Relaxed structures from a DFT study of these cases:
- tricarbonyl(trimethylenemethane)ruthenium adsorbed on a full inhibitor layer of acetylacetone (enol) (bound by Hacac + OH* → C5H7O2* + H2O; 2.8 per nm²) on Cu2O(100) with 5.6 bridging OH per nm² (a model of copper's native oxide)
- the reaction [C5H7O2]* + Ru(tmm)(CO)3 → [C5H7O2]Ru(tmm)(CO)2* + CO (Ru(tmm)(CO)3 = tricarbonyl(trimethylenemethane)ruthenium) at a full inhibitor layer of acetylacetone (enol) (bound by Hacac + OH* → C5H7O2* + H2O; 2.8 per nm²) on Cu2O(100) with 5.6 bridging OH per nm² (a model of copper's native oxide)
- the reaction O-H* + Ru(tmm)(CO)3 → O-Ru(CO)3(tmm·H)* (Ru(tmm)(CO)3 = tricarbonyl(trimethylenemethane)ruthenium) at a full inhibitor layer of acetylacetone (enol) (bound by Hacac + OH* → C5H7O2* + H2O; 2.8 per nm²) on Cu2O(100) with 5.6 bridging OH per nm² (a model of copper's native oxide)
- the reaction Ru(tmm)(CO)3 → Ru(tmm)(CO)2* + CO (Ru(tmm)(CO)3 = tricarbonyl(trimethylenemethane)ruthenium) at a full inhibitor layer of acetylacetone (enol) (bound by Hacac + OH* → C5H7O2* + H2O; 2.8 per nm²) on Cu2O(100) with 5.6 bridging OH per nm² (a model of copper's native oxide)
- tricarbonyl(trimethylenemethane)ruthenium adsorbed on a full inhibitor layer of acetylacetone (enol) (bound by Hacac + OH* → C5H7O2* + H2O; 2.8 per nm²), less one molecule per cell, on Cu2O(100) with 5.6 bridging OH per nm² (a model of copper's native oxide)
- the reaction O-H* + Ru(tmm)(CO)3 → O-Ru(CO)3(tmm·H)* (Ru(tmm)(CO)3 = tricarbonyl(trimethylenemethane)ruthenium) at a full inhibitor layer of acetylacetone (enol) (bound by Hacac + OH* → C5H7O2* + H2O; 2.8 per nm²), less one molecule per cell, on Cu2O(100) with 5.6 bridging OH per nm² (a model of copper's native oxide)
- the reaction Ru(tmm)(CO)3 → Ru(tmm)(CO)2* + CO (Ru(tmm)(CO)3 = tricarbonyl(trimethylenemethane)ruthenium) at a full inhibitor layer of acetylacetone (enol) (bound by Hacac + OH* → C5H7O2* + H2O; 2.8 per nm²), less one molecule per cell, on Cu2O(100) with 5.6 bridging OH per nm² (a model of copper's native oxide)
- the reaction [C5H7O2]* + Ru(tmm)(CO)3 → [C5H7O2]Ru(tmm)(CO)2* + CO (Ru(tmm)(CO)3 = tricarbonyl(trimethylenemethane)ruthenium) at a full inhibitor layer of acetylacetone (enol) (bound by Hacac + OH* → C5H7O2* + H2O; 2.8 per nm²), less one molecule per cell, on Cu2O(100) with 5.6 bridging OH per nm² (a model of copper's native oxide)

They can include metastable forms and reference structures, such as a clean host or a free molecule. Learned potentials proposed many of the starting structures, and made any amorphous part.

A slab (C20Cu64H40O44), relaxed in r2SCAN+rVV10 with the first 56 atoms held:
168
Lattice="11.9648 0 0 0 11.9648 0 0 0 27.5" pbc="T T F"
H 2.984 0.804 6.008
H 8.967 0.816 6.012
H 5.975 3.802 6.002
H 11.955 3.81 6.005
H 2.991 6.791 6.003
H 8.97 6.787 6
H 5.982 9.79 6.003
H 11.963 9.783 6.015
O 5.976 2.989 6.521
O 11.957 2.994 6.521
O 2.989 5.976 6.522
O 8.971 5.975 6.521
O 5.98 8.975 6.521
O 11.962 8.967 6.53
O 2.984 11.954 6.526
O 8.966 11.963 6.525
Cu 1.565 0.014 7.71
Cu 4.402 0.014 7.711
Cu 7.549 0.019 7.711
Cu 10.384 0.017 7.71
Cu 1.411 3.013 7.706
Cu 4.558 3.011 7.706
Cu 7.394 3.013 7.707
Cu 10.54 3.014 7.707
Cu 1.57 6.001 7.706
Cu 4.406 5.999 7.708
Cu 7.552 5.999 7.706
Cu 10.388 6.001 7.708
Cu 1.416 8.988 7.714
Cu 4.563 8.997 7.706
Cu 7.397 8.995 7.708
Cu 10.542 8.988 7.713
O 5.975 0.001 8.656
O 2.984 2.989 8.651
O 8.967 2.991 8.653
O 5.98 5.982 8.652
O 11.962 5.983 8.652
O 2.992 8.972 8.655
O 8.968 8.971 8.656
O 11.957 11.963 8.655
Cu 2.983 1.487 9.713
Cu 5.978 1.505 9.71
Cu 8.969 1.488 9.714
Cu 11.959 1.503 9.708
Cu 2.985 4.491 9.708
Cu 5.98 4.481 9.716
Cu 8.97 4.493 9.71
Cu 11.96 4.482 9.714
Cu 2.989 7.469 9.715
Cu 5.978 7.486 9.708
Cu 8.969 7.469 9.718
Cu 11.961 7.485 9.71
Cu 2.986 10.476 9.71
Cu 5.977 10.463 9.717
Cu 8.969 10.476 9.71
Cu 11.958 10.46 9.715
O 3.036 0 10.795
O 8.896 -0.001 10.788
O 6.039 2.99 10.786
O 11.921 2.991 10.794
O 2.972 5.975 10.79
O 9.004 5.974 10.792
O 0.081 8.97 10.788
O 5.885 8.97 10.787
Cu 10.394 0.018 11.841
Cu 4.519 2.93 11.814
Cu 7.492 6.002 11.843
Cu 7.418 8.932 11.775
Cu 10.507 8.926 11.789
Cu 1.508 11.956 11.817
Cu 1.448 2.976 11.863
Cu 7.527 2.981 11.873
Cu 10.477 2.998 11.936
Cu 1.529 5.992 11.924
Cu 4.446 6.033 11.88
Cu 10.51 5.975 11.86
Cu 1.541 8.999 11.915
Cu 4.427 8.989 11.899
Cu 4.501 11.89 11.916
Cu 7.489 11.876 11.973
O 11.936 0.023 12.827
O 3.001 2.92 12.843
O 8.948 8.924 12.764
O 5.977 6.096 12.885
O 8.98 2.958 12.997
O 0.024 5.994 12.957
O 3 9.055 13.036
O 5.98 11.771 13.006
Cu 3.074 4.526 13.737
Cu 5.976 4.471 13.743
Cu 9.153 10.493 13.696
Cu 5.974 1.495 13.784
Cu -0.001 1.578 13.803
Cu 9.002 7.4 13.777
Cu 11.918 7.613 13.848
Cu 5.926 7.708 13.794
Cu 11.913 10.434 13.808
Cu 2.83 1.416 13.88
Cu 8.983 4.586 13.862
Cu 2.805 10.651 13.948
Cu 8.921 1.394 14.02
Cu 11.925 4.46 14.013
Cu 2.975 7.475 14.03
Cu 5.441 11.128 14.667
O 5.989 3.009 14.864
O 9.034 6.04 15.016
O 11.879 9.051 15.026
O 2.542 0.098 15.141
O 11.961 2.915 15.117
O 3.071 5.869 15.052
O 9.077 11.772 15.068
O 5.846 8.963 15.198
H 6.863 2.994 15.304
H 9.931 6.041 15.4
H 0.79 9.031 15.461
H 3.288 0.062 15.764
O 8.465 2.419 15.931
O 11.651 5.634 15.881
O 2.454 8.5 15.927
H 5.691 6.454 16.079
H 8.416 9.429 16.082
H 7.355 6.971 16.233
H 2.601 3.584 16.306
H 4.327 3.904 16.279
C 3.097 5.646 16.338
C 8.861 11.49 16.323
H 11.177 0.743 16.355
C 11.88 2.736 16.407
C 5.914 8.543 16.416
H 10.099 9.769 16.426
H 0.951 0.886 16.503
O 4.926 11.362 16.465
C 6.348 7.13 16.638
C 3.38 4.233 16.725
C 9.075 10.06 16.689
C 0.003 1.316 16.847
C 8.28 1.847 17.033
C 11.594 5.142 17.033
C 2.536 7.974 17.062
C 8.495 0.466 17.269
C 11.738 3.762 17.324
C 2.888 6.62 17.297
C 5.627 9.349 17.521
C 5.153 10.666 17.503
H 6.326 6.851 17.691
H 8.88 9.87 17.743
H 3.406 4.101 17.805
H 11.244 7.096 17.815
H 11.868 1.211 17.926
H 6.727 2.978 17.935
H 2.424 9.868 18.034
C 7.762 2.701 18.163
H 8.341 3.625 18.201
C 11.317 6.076 18.187
C 2.172 8.83 18.249
H 8.342 0.1 18.275
H 2.953 6.297 18.328
H 11.683 3.469 18.365
H 1.089 8.776 18.396
H 5.752 8.889 18.492
H 10.381 5.8 18.679
C 4.876 11.365 18.807
H 3.896 11.845 18.765
H 5.613 0.198 18.936
H 0.146 6.011 18.935
H 7.789 2.199 19.129
H 2.656 8.502 19.169
H 4.921 10.695 19.664

A slab (C27Cu64H46O47Ru), relaxed in r2SCAN+rVV10 with the first 56 atoms held:
185
Lattice="11.9648 0 0 0 11.9648 0 0 0 32.5" pbc="T T F"
H 2.984 0.804 6.008
H 8.967 0.816 6.012
H 5.975 3.802 6.002
H 11.955 3.81 6.005
H 2.991 6.791 6.003
H 8.97 6.787 6
H 5.982 9.79 6.003
H 11.963 9.783 6.015
O 5.976 2.989 6.521
O 11.957 2.994 6.521
O 2.989 5.976 6.522
O 8.971 5.975 6.521
O 5.98 8.975 6.521
O 11.962 8.967 6.53
O 2.984 11.954 6.526
O 8.966 11.963 6.525
Cu 1.565 0.014 7.71
Cu 4.402 0.014 7.711
Cu 7.549 0.019 7.711
Cu 10.384 0.017 7.71
Cu 1.411 3.013 7.706
Cu 4.558 3.011 7.706
Cu 7.394 3.013 7.707
Cu 10.54 3.014 7.707
Cu 1.57 6.001 7.707
Cu 4.406 5.999 7.708
Cu 7.552 5.999 7.706
Cu 10.388 6.001 7.708
Cu 1.416 8.988 7.714
Cu 4.563 8.997 7.707
Cu 7.397 8.995 7.708
Cu 10.542 8.988 7.713
O 5.975 0.001 8.656
O 2.984 2.989 8.651
O 8.967 2.991 8.653
O 5.98 5.982 8.652
O 11.962 5.983 8.652
O 2.992 8.972 8.655
O 8.968 8.971 8.656
O 11.957 11.963 8.655
Cu 2.983 1.487 9.713
Cu 5.978 1.505 9.71
Cu 8.969 1.488 9.714
Cu 11.959 1.503 9.708
Cu 2.985 4.491 9.708
Cu 5.98 4.481 9.716
Cu 8.97 4.493 9.71
Cu 11.96 4.482 9.714
Cu 2.989 7.469 9.715
Cu 5.978 7.486 9.708
Cu 8.969 7.469 9.718
Cu 11.961 7.485 9.71
Cu 2.986 10.476 9.71
Cu 5.977 10.463 9.717
Cu 8.969 10.476 9.71
Cu 11.958 10.46 9.715
O 3.061 0.005 10.777
O 8.79 0.001 10.765
O 6.076 2.989 10.792
O 11.824 2.989 10.803
O 2.93 5.976 10.789
O 9.138 5.97 10.812
O 6.051 8.976 10.784
O 11.883 8.961 10.787
Cu 4.49 2.963 11.74
Cu 4.469 9.033 11.724
Cu 1.48 11.95 11.707
Cu 7.574 6.018 11.777
Cu 4.462 6.084 11.807
Cu 1.469 8.986 11.78
Cu 10.314 11.947 11.755
Cu 1.372 2.967 11.858
Cu 7.538 3.106 11.934
Cu 7.544 8.801 11.852
Cu 10.409 8.751 11.882
Cu 4.519 11.854 11.897
Cu 10.39 3.049 11.984
Cu 1.532 5.885 11.985
Cu 10.578 5.853 11.992
Cu 7.446 11.835 12.003
O 11.884 11.9 12.663
O 2.967 2.996 12.786
O 6.038 6.187 12.765
O 2.987 9.097 12.796
O 8.951 8.602 13.019
O 5.954 11.697 13.039
O 8.945 3.175 13.139
O 0.096 5.69 13.118
Cu 9.187 10.393 13.528
Cu 5.826 1.484 13.641
Cu 11.741 1.516 13.611
Cu 5.889 4.559 13.586
Cu 5.79 7.846 13.577
Cu 11.877 10.331 13.62
Cu 2.728 1.475 13.785
Cu 3.156 4.543 13.769
Cu 0.051 7.389 13.828
Cu 3.035 7.511 13.804
Cu 2.718 10.654 13.776
Cu 8.88 1.489 13.972
Cu 9.382 7.189 14.137
Cu 9.3 4.619 14.248
Cu 0.077 4.191 14.251
O 5.746 3.057 14.62
Cu 5.214 11.248 14.69
O 11.932 8.94 14.831
O 2.32 0.097 14.937
O 9.083 11.771 14.857
O 3.25 5.996 14.954
O 5.693 9.143 14.958
O 11.717 2.55 15.186
H 6.561 2.959 15.168
H 0.858 8.998 15.243
O 9.687 5.959 15.57
H 5.85 6.624 15.584
O 2.495 8.67 15.57
H 11.82 0.01 15.706
H 2.96 0.063 15.666
H 10.652 5.887 15.689
O 7.883 2.198 15.848
H 8.58 9.261 15.943
H 7.437 7.27 15.968
H 10.245 9.809 16.059
C 8.789 11.377 16.072
C 3.471 5.976 16.244
C 5.852 8.68 16.152
C 0.215 2.045 16.303
H 4.959 4.469 16.257
O 0.633 4.971 16.327
C 6.381 7.294 16.269
C 9.232 9.999 16.428
H 3.351 3.863 16.513
O 4.618 11.397 16.474
C 11.809 0.631 16.604
C 7.519 1.434 16.78
C 4.018 4.694 16.767
C 2.666 8.284 16.756
H 7.425 4.432 16.88
C 8.086 0.155 16.997
H 10.792 0.633 17.012
H 9.714 3.378 16.977
C 3.246 7.04 17.094
C 0.877 2.79 17.244
H 0.513 0.196 17.345
H 5.485 1.325 17.315
C 0.936 4.211 17.274
H 6.302 6.911 17.279
C 5.568 9.386 17.318
C 4.964 10.639 17.439
H 9.184 9.839 17.501
H 6.204 2.91 17.62
H 2.438 10.218 17.612
C 6.381 1.843 17.669
H 4.176 4.722 17.843
H 1.058 9.148 17.802
C 2.149 9.19 17.833
C 7.585 4.789 17.892
H 7.842 11.613 17.922
C 9.806 3.797 17.972
Ru 9.39 6.054 17.984
H 1.18 2.27 18.144
H 3.468 6.871 18.138
H 5.784 8.873 18.243
H 6.722 5.178 18.418
H 1.597 5.824 18.536
C 10.991 6.894 18.505
H 10.663 3.494 18.555
C 1.329 4.779 18.615
C 8.512 7.579 18.563
H 6.56 1.549 18.703
C 8.652 4.241 18.661
H 3.991 0.013 18.805
H 2.465 8.901 18.834
C 4.687 11.142 18.831
O 11.833 7.482 19.033
H 2.144 4.202 19.055
O 7.968 8.404 19.17
H 0.474 4.696 19.292
H 5.621 11.482 19.287
H 4.294 10.349 19.466
C 8.956 5.047 19.826
H 9.828 4.787 20.417
H 8.135 5.48 20.387
O 10.598 9.143 23.568
C 9.834 9.29 24.381

A slab (C26Cu64H46O46Ru), relaxed in r2SCAN+rVV10 with the first 56 atoms held:
183
Lattice="11.9648 0 0 0 11.9648 0 0 0 32.5" pbc="T T F"
H 2.984 0.804 6.008
H 8.967 0.816 6.012
H 5.975 3.802 6.002
H 11.955 3.81 6.005
H 2.991 6.791 6.003
H 8.97 6.787 6
H 5.982 9.79 6.003
H 11.963 9.783 6.015
O 5.976 2.989 6.521
O 11.957 2.994 6.521
O 2.989 5.976 6.522
O 8.971 5.975 6.521
O 5.98 8.975 6.521
O 11.962 8.967 6.53
O 2.984 11.954 6.526
O 8.966 11.963 6.525
Cu 1.565 0.014 7.71
Cu 4.402 0.014 7.711
Cu 7.549 0.019 7.711
Cu 10.384 0.017 7.71
Cu 1.411 3.013 7.706
Cu 4.558 3.011 7.706
Cu 7.394 3.013 7.707
Cu 10.54 3.014 7.707
Cu 1.57 6.001 7.707
Cu 4.406 5.999 7.708
Cu 7.552 5.999 7.706
Cu 10.388 6.001 7.708
Cu 1.416 8.988 7.714
Cu 4.563 8.997 7.707
Cu 7.397 8.995 7.708
Cu 10.542 8.988 7.713
O 5.975 0.001 8.656
O 2.984 2.989 8.651
O 8.967 2.991 8.653
O 5.98 5.982 8.652
O 11.962 5.983 8.652
O 2.992 8.972 8.655
O 8.968 8.971 8.656
O 11.957 11.963 8.655
Cu 2.983 1.487 9.713
Cu 5.978 1.505 9.71
Cu 8.969 1.488 9.714
Cu 11.959 1.503 9.708
Cu 2.985 4.491 9.708
Cu 5.98 4.481 9.716
Cu 8.97 4.493 9.71
Cu 11.96 4.482 9.714
Cu 2.989 7.469 9.715
Cu 5.978 7.486 9.708
Cu 8.969 7.469 9.718
Cu 11.961 7.485 9.71
Cu 2.986 10.476 9.71
Cu 5.977 10.463 9.717
Cu 8.969 10.476 9.71
Cu 11.958 10.46 9.715
O 3.061 0.005 10.777
O 8.795 0.001 10.766
O 6.07 2.989 10.791
O 11.828 2.989 10.802
O 2.928 5.977 10.79
O 9.143 5.97 10.811
O 6.048 8.975 10.784
O 11.885 8.961 10.787
Cu 4.484 2.967 11.742
Cu 4.468 9.032 11.727
Cu 1.483 11.951 11.712
Cu 7.579 6.017 11.777
Cu 4.462 6.083 11.805
Cu 7.542 8.806 11.848
Cu 1.469 8.987 11.781
Cu 10.319 11.947 11.757
Cu 1.372 2.971 11.863
Cu 7.534 3.102 11.93
Cu 10.411 8.757 11.88
Cu 4.519 11.855 11.897
Cu 10.391 3.046 11.978
Cu 1.533 5.885 11.99
Cu 10.58 5.851 11.995
Cu 7.449 11.836 12.003
O 11.888 11.901 12.668
O 2.965 3.007 12.794
O 6.04 6.183 12.761
O 2.987 9.099 12.798
O 8.951 8.612 13.014
O 5.955 11.699 13.036
O 8.944 3.169 13.13
O 0.097 5.688 13.124
Cu 9.189 10.396 13.539
Cu 5.819 1.485 13.638
Cu 11.748 1.526 13.606
Cu 5.885 4.558 13.585
Cu 5.793 7.841 13.576
Cu 11.88 10.33 13.621
Cu 2.74 1.482 13.789
Cu 3.16 4.552 13.778
Cu 0.051 7.389 13.829
Cu 3.044 7.515 13.807
Cu 2.73 10.655 13.783
Cu 8.885 1.488 13.971
Cu 9.378 7.192 14.123
Cu 9.301 4.617 14.232
Cu 0.094 4.192 14.262
O 5.736 3.058 14.62
Cu 5.235 11.245 14.694
O 11.931 8.939 14.832
O 2.346 0.101 14.944
O 9.091 11.775 14.864
O 3.262 6.006 14.964
O 5.708 9.137 14.959
O 11.731 2.547 15.191
H 6.552 2.959 15.167
H 0.857 8.996 15.245
O 9.69 5.959 15.551
H 5.877 6.62 15.579
O 2.492 8.674 15.569
H 11.826 0.003 15.693
H 2.989 0.071 15.67
H 10.655 5.891 15.662
O 7.882 2.204 15.84
H 7.465 7.266 15.961
H 8.604 9.271 15.966
H 10.266 9.826 16.075
C 8.805 11.389 16.083
C 5.881 8.675 16.151
C 0.241 2.032 16.298
H 4.993 4.505 16.281
O 0.677 4.954 16.333
C 3.488 5.992 16.252
C 6.41 7.288 16.264
C 9.254 10.014 16.445
H 3.391 3.877 16.515
O 4.657 11.394 16.485
C 11.831 0.619 16.595
C 7.529 1.446 16.781
C 4.043 4.716 16.78
C 2.681 8.303 16.756
H 9.719 3.374 16.948
H 7.436 4.434 16.897
C 8.105 0.173 17.005
H 10.819 0.624 17.017
C 3.265 7.062 17.098
C 0.918 2.768 17.237
H 0.542 0.175 17.324
H 5.501 1.326 17.332
C 0.978 4.188 17.276
H 6.335 6.903 17.274
C 5.614 9.383 17.32
C 5.014 10.637 17.447
H 9.207 9.86 17.519
H 6.207 2.921 17.611
H 2.513 10.245 17.599
C 6.394 1.857 17.673
H 1.101 9.221 17.801
C 2.193 9.229 17.83
C 9.833 3.793 17.941
H 4.188 4.744 17.858
C 7.615 4.791 17.906
H 7.869 11.638 17.936
Ru 9.425 6.048 17.96
H 1.226 2.241 18.131
H 3.499 6.901 18.141
H 5.841 8.871 18.243
H 6.762 5.182 18.448
C 11.045 6.881 18.429
H 10.702 3.487 18.505
H 1.684 5.781 18.541
C 1.365 4.75 18.623
C 8.558 7.574 18.56
H 6.583 1.579 18.71
C 8.695 4.24 18.654
H 4.05 0.006 18.824
H 2.505 8.939 18.831
C 4.753 11.139 18.842
O 11.91 7.471 18.916
H 2.138 4.138 19.091
O 8.026 8.395 19.182
H 0.487 4.719 19.275
H 5.69 11.487 19.284
H 4.374 10.345 19.483
C 9.027 5.044 19.813
H 9.91 4.78 20.384
H 8.22 5.48 20.392

A slab (C27Cu64H46O47Ru), relaxed in r2SCAN+rVV10 with the first 56 atoms held:
185
Lattice="11.9648 0 0 0 11.9648 0 0 0 32.5" pbc="T T F"
H 2.984 0.804 6.008
H 8.967 0.816 6.012
H 5.975 3.802 6.002
H 11.955 3.81 6.005
H 2.991 6.791 6.003
H 8.97 6.787 6
H 5.982 9.79 6.003
H 11.963 9.783 6.015
O 5.976 2.989 6.521
O 11.957 2.994 6.521
O 2.989 5.976 6.522
O 8.971 5.975 6.521
O 5.98 8.975 6.521
O 11.962 8.967 6.53
O 2.984 11.954 6.526
O 8.966 11.963 6.525
Cu 1.565 0.014 7.71
Cu 4.402 0.014 7.711
Cu 7.549 0.019 7.711
Cu 10.384 0.017 7.71
Cu 1.411 3.013 7.706
Cu 4.558 3.011 7.706
Cu 7.394 3.013 7.707
Cu 10.54 3.014 7.707
Cu 1.57 6.001 7.707
Cu 4.406 5.999 7.708
Cu 7.552 5.999 7.706
Cu 10.388 6.001 7.708
Cu 1.416 8.988 7.714
Cu 4.563 8.997 7.707
Cu 7.397 8.995 7.708
Cu 10.542 8.988 7.713
O 5.975 0.001 8.656
O 2.984 2.989 8.651
O 8.967 2.991 8.653
O 5.98 5.982 8.652
O 11.962 5.983 8.652
O 2.992 8.972 8.655
O 8.968 8.971 8.656
O 11.957 11.963 8.655
Cu 2.983 1.487 9.713
Cu 5.978 1.505 9.71
Cu 8.969 1.488 9.714
Cu 11.959 1.503 9.708
Cu 2.985 4.491 9.708
Cu 5.98 4.481 9.716
Cu 8.97 4.493 9.71
Cu 11.96 4.482 9.714
Cu 2.989 7.469 9.715
Cu 5.978 7.486 9.708
Cu 8.969 7.469 9.718
Cu 11.961 7.485 9.71
Cu 2.986 10.476 9.71
Cu 5.977 10.463 9.717
Cu 8.969 10.476 9.71
Cu 11.958 10.46 9.715
O 3.226 0.004 10.796
O 6.068 2.993 10.813
O 11.846 2.99 10.798
O 3.089 5.981 10.793
O 8.964 5.971 10.798
O 5.994 8.973 10.75
O 11.931 8.968 10.758
O 8.681 11.957 10.797
Cu 1.593 0.03 11.666
Cu 1.517 9.001 11.725
Cu 10.285 11.959 11.687
Cu 1.416 3.032 11.821
Cu 4.519 3.017 11.804
Cu 10.547 5.891 11.762
Cu 7.455 8.941 11.815
Cu 4.514 9.029 11.788
Cu 10.397 8.991 11.754
Cu 4.566 5.841 11.901
Cu 7.499 5.779 11.914
Cu 1.589 5.958 11.861
Cu 10.41 2.799 11.968
Cu 7.51 2.851 11.964
Cu 7.338 0.134 12.092
Cu 4.596 0.203 12.079
O 11.916 0.071 12.525
O 2.977 3.087 12.807
O 8.931 8.987 12.848
O 3.007 9.1 12.766
O 0.062 5.857 12.873
O 6.032 5.693 13.028
O 8.939 2.522 13.091
O 5.981 0.418 13.348
Cu 5.847 7.536 13.425
Cu 11.896 10.503 13.528
Cu 9.221 7.333 13.57
Cu 8.987 10.669 13.63
Cu 0.123 1.505 13.652
Cu 9.122 4.24 13.74
Cu 0.007 7.534 13.65
Cu 2.884 10.691 13.673
Cu 2.916 1.531 13.771
Cu 3.077 4.642 13.787
Cu 3.041 7.586 13.819
Cu 0.032 4.34 13.965
Cu 5.839 10.695 14.113
Cu 5.813 4.416 14.357
Cu 5.9 1.885 14.537
O 9.312 5.839 14.623
O 0.034 9.076 14.688
O 5.955 8.92 14.783
O 2.721 0.092 14.897
Cu 8.783 1.941 14.874
O 0.141 2.761 15.036
O 3.081 6.117 14.969
H 0.945 9.138 15.036
H 10.129 5.823 15.156
O 8.972 11.667 15.218
H 7.604 6.993 15.336
H 3.489 11.892 15.476
O 2.62 8.882 15.578
H 8.59 9.103 15.586
O 5.548 3.266 15.756
O 11.689 5.401 15.935
H 6.058 6.358 15.871
C 6.197 8.479 15.993
H 10.286 9.34 15.951
C 6.814 7.132 16.078
H 11.329 0.498 16.184
H 1.109 0.66 16.219
H 2.06 4.077 16.16
C 2.807 6.031 16.244
H 3.888 1.908 16.252
C 0.049 2.494 16.312
C 9.271 9.557 16.309
C 9.074 11.036 16.34
O 4.841 11.065 16.344
H 3.769 4.177 16.488
C 0.183 1.052 16.654
C 2.804 4.639 16.73
C 2.343 8.432 16.718
O 8.987 1.967 16.753
O 8.769 4.765 17.012
H 6.233 0.927 17.108
C 11.645 4.848 17.059
H 7.233 6.955 17.066
C 2.525 7.085 17.09
C 7.773 4.229 17.153
C 5.886 9.126 17.163
H 3.312 0.616 17.288
C 3.57 1.672 17.27
C 11.824 3.459 17.28
H 9.12 9.103 17.289
C 5.134 10.313 17.295
H 0.603 9.387 17.448
H 2.682 2.248 17.523
H 2.053 10.381 17.545
C 9.096 11.703 17.558
H 0.164 0.875 17.729
C 9.13 1.132 17.69
C 1.672 9.37 17.689
Ru 6.097 3.646 17.849
H 2.578 4.562 17.791
C 6.023 1.47 18.023
H 11.2 6.734 17.963
H 2.314 6.819 18.116
H 6.133 8.6 18.075
C 4.669 1.908 18.239
C 5.42 5.431 18.185
H 11.779 3.112 18.304
C 11.407 5.712 18.274
H 9.217 11.108 18.455
O 5.026 6.354 18.739
H 1.784 9.058 18.728
C 4.695 10.609 18.718
H 3.941 11.387 18.772
H 6.594 1.148 18.886
H 10.575 5.326 18.868
H 0.327 5.706 18.916
H 9.449 2.774 19.038
C 9.412 1.689 19.065
H 4.315 9.698 19.183
C 4.42 2.764 19.307
H 5.566 10.927 19.299
H 10.37 1.311 19.432
H 3.449 3.239 19.383
C 6.886 3.793 19.52
H 8.655 1.366 19.783
H 4.982 2.705 20.23
O 7.424 3.924 20.527
